Relaxed structures from a DFT study of the reaction Cl* + H* → HCl(g) (recombinative desorption) at the two atoms of one dimer (Si-Cl and Si-H) on otherwise H-covered Si(001)-2×1, with one Sn atom in the nearest like top site that isn't bonded to the site

They can include metastable forms and reference structures, such as a clean host or a free molecule. Learned potentials proposed many of the starting structures, and made any amorphous part.

A slab (ClH47Si111Sn), relaxed in r2SCAN+rVV10 with the first 64 atoms held:
160
Lattice="15.3748 0 0 0 15.3748 0 0 0 25" pbc="T T F"
H 1.922 0.789 6
H 5.766 0.789 6
H 9.609 0.789 6
H 13.453 0.789 6
H 1.922 3.055 6
H 5.766 3.055 6
H 9.609 3.055 6
H 13.453 3.055 6
H 1.922 4.633 6
H 5.766 4.633 6
H 9.609 4.633 6
H 13.453 4.633 6
H 1.922 6.899 6
H 5.766 6.899 6
H 9.609 6.899 6
H 13.453 6.899 6
H 1.922 8.476 6
H 5.766 8.476 6
H 9.609 8.476 6
H 13.453 8.476 6
H 1.922 10.742 6
H 5.766 10.742 6
H 9.609 10.742 6
H 13.453 10.742 6
H 1.922 12.32 6
H 5.766 12.32 6
H 9.609 12.32 6
H 13.453 12.32 6
H 1.922 14.586 6
H 5.766 14.586 6
H 9.609 14.586 6
H 13.453 14.586 6
Si 1.922 1.922 6.968
Si 5.766 1.922 6.968
Si 9.609 1.922 6.968
Si 13.453 1.922 6.968
Si 1.922 5.766 6.968
Si 5.766 5.766 6.968
Si 9.609 5.766 6.968
Si 13.453 5.766 6.968
Si 1.922 9.609 6.968
Si 5.766 9.609 6.968
Si 9.609 9.609 6.968
Si 13.453 9.609 6.968
Si 1.922 13.453 6.968
Si 5.766 13.453 6.968
Si 9.609 13.453 6.968
Si 13.453 13.453 6.968
Si 0 1.922 8.327
Si 3.844 1.922 8.327
Si 7.687 1.922 8.327
Si 11.531 1.922 8.327
Si 0 5.766 8.327
Si 3.844 5.766 8.327
Si 7.687 5.766 8.327
Si 11.531 5.766 8.327
Si 0 9.609 8.327
Si 3.844 9.609 8.327
Si 7.687 9.609 8.327
Si 11.531 9.609 8.327
Si 0 13.453 8.327
Si 3.844 13.453 8.327
Si 7.687 13.453 8.327
Si 11.531 13.453 8.327
Si 7.659 0.001 9.688
Si 11.563 0 9.685
Si 15.344 -0.001 9.681
Si 3.877 3.843 9.686
Si 7.654 3.844 9.687
Si 11.557 3.844 9.691
Si 15.34 3.844 9.684
Si 3.873 7.69 9.679
Si 7.659 7.686 9.687
Si 11.565 7.687 9.684
Si 15.345 7.689 9.681
Si 3.874 11.532 9.681
Si 7.654 11.531 9.683
Si 11.567 11.531 9.681
Si 15.343 11.531 9.683
Si 3.874 15.373 9.681
Si 1.922 -0.001 10.957
Si 9.614 0.009 10.971
Si 1.921 3.844 10.958
Si 9.601 3.843 10.975
Si 1.922 7.688 10.958
Si 9.615 7.678 10.967
Si 1.922 11.531 10.958
Si 9.613 11.531 10.95
Si 5.767 3.842 11.13
Si 13.451 3.843 11.128
Si 5.76 7.694 11.115
Si 13.458 7.692 11.12
Si 5.761 11.533 11.12
Si 13.455 11.532 11.123
Si 5.761 15.368 11.118
Si 13.456 15.371 11.12
Si 1.919 1.921 12.272
Si 9.604 1.928 12.305
Si 1.92 5.766 12.273
Si 9.61 5.761 12.302
Si 1.924 9.61 12.274
Si 9.618 9.609 12.268
Si 9.613 13.449 12.27
Si 1.923 13.453 12.274
Si 5.753 1.908 12.521
Si 13.456 1.913 12.521
Si 5.746 5.779 12.515
Si 13.46 5.774 12.52
Si 5.757 9.614 12.52
Si 13.459 9.611 12.524
Si 5.763 13.449 12.525
Si 13.456 13.452 12.525
Si 7.792 9.647 13.747
Si 7.767 1.839 13.768
Si 0.108 1.92 13.766
Si 3.729 1.919 13.767
Si 11.439 1.917 13.779
Si 0.11 5.768 13.766
Si 3.728 5.769 13.769
Si 7.762 5.844 13.754
Si 11.444 5.769 13.778
Si 0.112 9.61 13.767
Si 3.734 9.61 13.771
Si 11.43 9.614 13.764
Si 7.799 13.426 13.758
Si 11.425 13.45 13.764
Si 0.11 13.452 13.767
Si 3.734 13.452 13.768
Si 8.41 7.743 14.945
Si 0.716 -0.001 14.987
Si 0.716 3.843 14.984
Si 3.126 3.843 14.986
Si 0.719 7.688 14.988
Si 3.127 7.689 14.993
Si 10.822 7.697 14.986
Si 0.718 11.531 14.988
Si 3.126 11.532 14.99
Si 8.412 11.532 14.991
Si 10.818 11.531 14.988
Si 8.404 15.322 14.986
Si 3.124 15.373 14.988
Si 10.814 15.365 14.99
Si 11.003 3.845 15.051
Sn 8.384 3.849 15.247
H 0.179 -0.001 16.38
H 3.66 0.001 16.381
H 0.181 3.844 16.377
H 3.661 3.843 16.379
H 11.69 3.846 16.375
H 0.179 7.688 16.38
H 3.663 7.687 16.385
H 11.311 7.708 16.395
H 0.181 11.53 16.381
H 3.662 11.532 16.383
H 7.863 11.526 16.378
H 11.357 11.53 16.381
H 7.866 15.328 16.379
H 11.345 15.355 16.385
H 7.744 3.842 16.836
Cl 7.639 7.732 16.884

A slab (H46Si111Sn), relaxed in r2SCAN+rVV10 with the first 64 atoms held:
158
Lattice="15.3748 0 0 0 15.3748 0 0 0 25" pbc="T T F"
H 1.922 0.789 6
H 5.766 0.789 6
H 9.609 0.789 6
H 13.453 0.789 6
H 1.922 3.055 6
H 5.766 3.055 6
H 9.609 3.055 6
H 13.453 3.055 6
H 1.922 4.633 6
H 5.766 4.633 6
H 9.609 4.633 6
H 13.453 4.633 6
H 1.922 6.899 6
H 5.766 6.899 6
H 9.609 6.899 6
H 13.453 6.899 6
H 1.922 8.476 6
H 5.766 8.476 6
H 9.609 8.476 6
H 13.453 8.476 6
H 1.922 10.742 6
H 5.766 10.742 6
H 9.609 10.742 6
H 13.453 10.742 6
H 1.922 12.32 6
H 5.766 12.32 6
H 9.609 12.32 6
H 13.453 12.32 6
H 1.922 14.586 6
H 5.766 14.586 6
H 9.609 14.586 6
H 13.453 14.586 6
Si 1.922 1.922 6.968
Si 5.766 1.922 6.968
Si 9.609 1.922 6.968
Si 13.453 1.922 6.968
Si 1.922 5.766 6.968
Si 5.766 5.766 6.968
Si 9.609 5.766 6.968
Si 13.453 5.766 6.968
Si 1.922 9.609 6.968
Si 5.766 9.609 6.968
Si 9.609 9.609 6.968
Si 13.453 9.609 6.968
Si 1.922 13.453 6.968
Si 5.766 13.453 6.968
Si 9.609 13.453 6.968
Si 13.453 13.453 6.968
Si 0 1.922 8.327
Si 3.844 1.922 8.327
Si 7.687 1.922 8.327
Si 11.531 1.922 8.327
Si 0 5.766 8.327
Si 3.844 5.766 8.327
Si 7.687 5.766 8.327
Si 11.531 5.766 8.327
Si 0 9.609 8.327
Si 3.844 9.609 8.327
Si 7.687 9.609 8.327
Si 11.531 9.609 8.327
Si 0 13.453 8.327
Si 3.844 13.453 8.327
Si 7.687 13.453 8.327
Si 11.531 13.453 8.327
Si 7.661 0.001 9.688
Si 11.564 0 9.685
Si 15.346 -0.001 9.68
Si 3.875 3.843 9.687
Si 7.65 3.841 9.681
Si 11.56 3.843 9.688
Si 15.336 3.845 9.687
Si 3.874 7.69 9.681
Si 7.669 7.686 9.691
Si 11.569 7.687 9.687
Si 15.344 7.689 9.682
Si 3.871 11.531 9.682
Si 7.646 11.533 9.676
Si 11.567 11.53 9.68
Si 15.338 11.529 9.686
Si 3.876 15.373 9.682
Si 9.602 11.54 10.935
Si 1.923 -0.001 10.957
Si 9.615 0.009 10.971
Si 1.919 3.844 10.958
Si 9.598 3.829 10.957
Si 1.922 7.689 10.958
Si 9.623 7.676 10.98
Si 1.918 11.531 10.959
Si 5.767 3.841 11.13
Si 13.448 3.849 11.135
Si 5.767 7.696 11.113
Si 13.461 7.692 11.126
Si 5.76 11.536 11.12
Si 13.45 11.524 11.133
Si 5.765 15.369 11.121
Si 13.46 15.37 11.116
Si 1.92 1.921 12.273
Si 9.608 1.928 12.301
Si 9.641 5.737 12.294
Si 1.919 5.767 12.273
Si 1.921 9.609 12.275
Si 9.646 9.626 12.268
Si 9.617 13.448 12.266
Si 1.923 13.453 12.274
Si 5.755 1.91 12.525
Si 13.46 1.911 12.517
Si 5.746 5.781 12.512
Si 13.45 5.78 12.534
Si 5.756 9.614 12.52
Si 13.446 9.604 12.542
Si 5.766 13.449 12.529
Si 13.458 13.453 12.521
Si 7.774 1.844 13.77
Si 0.109 1.92 13.765
Si 3.73 1.919 13.768
Si 11.445 1.918 13.773
Si 0.109 5.77 13.768
Si 3.729 5.768 13.769
Si 7.767 5.809 13.753
Si 11.437 5.819 13.806
Si 0.109 9.607 13.77
Si 3.732 9.611 13.771
Si 11.419 9.565 13.802
Si 7.788 9.689 13.759
Si 7.806 13.43 13.759
Si 11.43 13.448 13.758
Si 0.111 13.452 13.767
Si 3.735 13.453 13.769
Si 8.77 7.743 14.517
Si 0.717 -0.001 14.987
Si 3.124 -0.001 14.989
Si 0.715 3.845 14.984
Si 3.125 3.843 14.985
Si 11.049 3.855 15.041
Si 0.719 7.688 14.992
Si 3.126 7.689 14.99
Si 0.717 11.531 14.988
Si 3.124 11.533 14.99
Si 10.857 11.524 14.986
Si 8.453 11.554 15.004
Si 8.413 15.326 14.986
Si 10.823 15.365 14.983
Si 10.971 7.695 15.203
Sn 8.437 3.835 15.258
H 0.181 -0.001 16.38
H 3.661 0.001 16.382
H 0.184 3.842 16.379
H 3.661 3.844 16.379
H 11.717 3.833 16.376
H 0.187 7.687 16.387
H 3.669 7.688 16.381
H 0.184 11.533 16.382
H 3.662 11.532 16.383
H 7.891 11.533 16.386
H 11.378 11.55 16.386
H 7.875 15.33 16.379
H 11.354 15.354 16.379
H 7.765 3.879 16.835

A slab (H46Si111Sn), relaxed in r2SCAN+rVV10 with the first 64 atoms held:
158
Lattice="15.3748 0 0 0 15.3748 0 0 0 25" pbc="T T F"
H 1.922 0.789 6
H 5.766 0.789 6
H 9.609 0.789 6
H 13.453 0.789 6
H 1.922 3.055 6
H 5.766 3.055 6
H 9.609 3.055 6
H 13.453 3.055 6
H 1.922 4.633 6
H 5.766 4.633 6
H 9.609 4.633 6
H 13.453 4.633 6
H 1.922 6.899 6
H 5.766 6.899 6
H 9.609 6.899 6
H 13.453 6.899 6
H 1.922 8.476 6
H 5.766 8.476 6
H 9.609 8.476 6
H 13.453 8.476 6
H 1.922 10.742 6
H 5.766 10.742 6
H 9.609 10.742 6
H 13.453 10.742 6
H 1.922 12.32 6
H 5.766 12.32 6
H 9.609 12.32 6
H 13.453 12.32 6
H 1.922 14.586 6
H 5.766 14.586 6
H 9.609 14.586 6
H 13.453 14.586 6
Si 1.922 1.922 6.968
Si 5.766 1.922 6.968
Si 9.609 1.922 6.968
Si 13.453 1.922 6.968
Si 1.922 5.766 6.968
Si 5.766 5.766 6.968
Si 9.609 5.766 6.968
Si 13.453 5.766 6.968
Si 1.922 9.609 6.968
Si 5.766 9.609 6.968
Si 9.609 9.609 6.968
Si 13.453 9.609 6.968
Si 1.922 13.453 6.968
Si 5.766 13.453 6.968
Si 9.609 13.453 6.968
Si 13.453 13.453 6.968
Si 0 1.922 8.327
Si 3.844 1.922 8.327
Si 7.687 1.922 8.327
Si 11.531 1.922 8.327
Si 0 5.766 8.327
Si 3.844 5.766 8.327
Si 7.687 5.766 8.327
Si 11.531 5.766 8.327
Si 0 9.609 8.327
Si 3.844 9.609 8.327
Si 7.687 9.609 8.327
Si 11.531 9.609 8.327
Si 0 13.453 8.327
Si 3.844 13.453 8.327
Si 7.687 13.453 8.327
Si 11.531 13.453 8.327
Si 7.658 0.001 9.687
Si 11.561 0 9.685
Si 15.342 -0.001 9.683
Si 3.883 3.845 9.691
Si 7.654 3.844 9.686
Si 11.563 3.841 9.685
Si 15.343 3.844 9.685
Si 3.874 7.689 9.682
Si 7.653 7.686 9.689
Si 11.554 7.687 9.688
Si 15.343 7.689 9.682
Si 3.88 11.529 9.685
Si 7.653 11.531 9.681
Si 11.576 11.533 9.673
Si 15.347 11.531 9.683
Si 3.871 15.372 9.678
Si 9.622 11.544 10.931
Si 1.92 -0.001 10.957
Si 9.612 0.01 10.969
Si 1.923 3.844 10.959
Si 9.608 3.833 10.96
Si 1.921 7.688 10.958
Si 9.604 7.68 10.979
Si 1.925 11.53 10.959
Si 5.773 3.85 11.142
Si 13.452 3.84 11.126
Si 5.757 7.694 11.126
Si 13.45 7.691 11.117
Si 5.767 11.525 11.13
Si 13.457 11.535 11.121
Si 5.757 15.367 11.113
Si 13.453 15.371 11.121
Si 1.918 1.921 12.273
Si 9.6 1.927 12.3
Si 9.569 5.746 12.299
Si 1.919 5.767 12.274
Si 1.924 9.609 12.275
Si 9.583 9.632 12.261
Si 1.921 13.452 12.274
Si 9.61 13.45 12.264
Si 5.749 1.905 12.516
Si 13.452 1.913 12.525
Si 5.762 5.786 12.54
Si 13.459 5.774 12.517
Si 5.774 9.607 12.542
Si 13.462 9.611 12.519
Si 5.76 13.45 12.52
Si 13.453 13.451 12.528
Si 7.794 13.424 13.748
Si 7.761 1.829 13.759
Si 0.106 1.919 13.766
Si 3.728 1.919 13.767
Si 11.431 1.916 13.779
Si 11.44 5.72 13.774
Si 0.108 5.766 13.769
Si 3.728 5.771 13.77
Si 7.771 5.904 13.804
Si 0.111 9.611 13.769
Si 3.735 9.607 13.771
Si 7.808 9.59 13.788
Si 11.431 9.662 13.757
Si 0.109 13.452 13.767
Si 3.733 13.452 13.768
Si 11.418 13.45 13.762
Si 10.456 7.697 14.533
Si 0.715 -0.001 14.988
Si 0.715 3.841 14.985
Si 3.124 3.844 14.985
Si 0.712 7.688 14.989
Si 3.119 7.689 14.993
Si 0.718 11.533 14.988
Si 3.126 11.53 14.988
Si 8.374 11.523 14.982
Si 10.777 11.55 14.999
Si 8.397 15.316 14.979
Si 3.123 15.373 14.988
Si 10.805 15.364 14.988
Si 10.953 3.822 15.067
Sn 8.333 3.848 15.232
Si 8.251 7.748 15.201
H 3.659 0 16.381
H 0.179 3.842 16.379
H 3.657 3.842 16.379
H 11.658 3.847 16.381
H 0.168 7.689 16.38
H 3.651 7.688 16.388
H 0.179 11.531 16.381
H 3.658 11.534 16.383
H 7.845 11.546 16.378
H 11.333 11.529 16.383
H 7.856 15.324 16.371
H 0.177 15.373 16.38
H 11.337 15.354 16.384
H 7.734 3.808 16.839
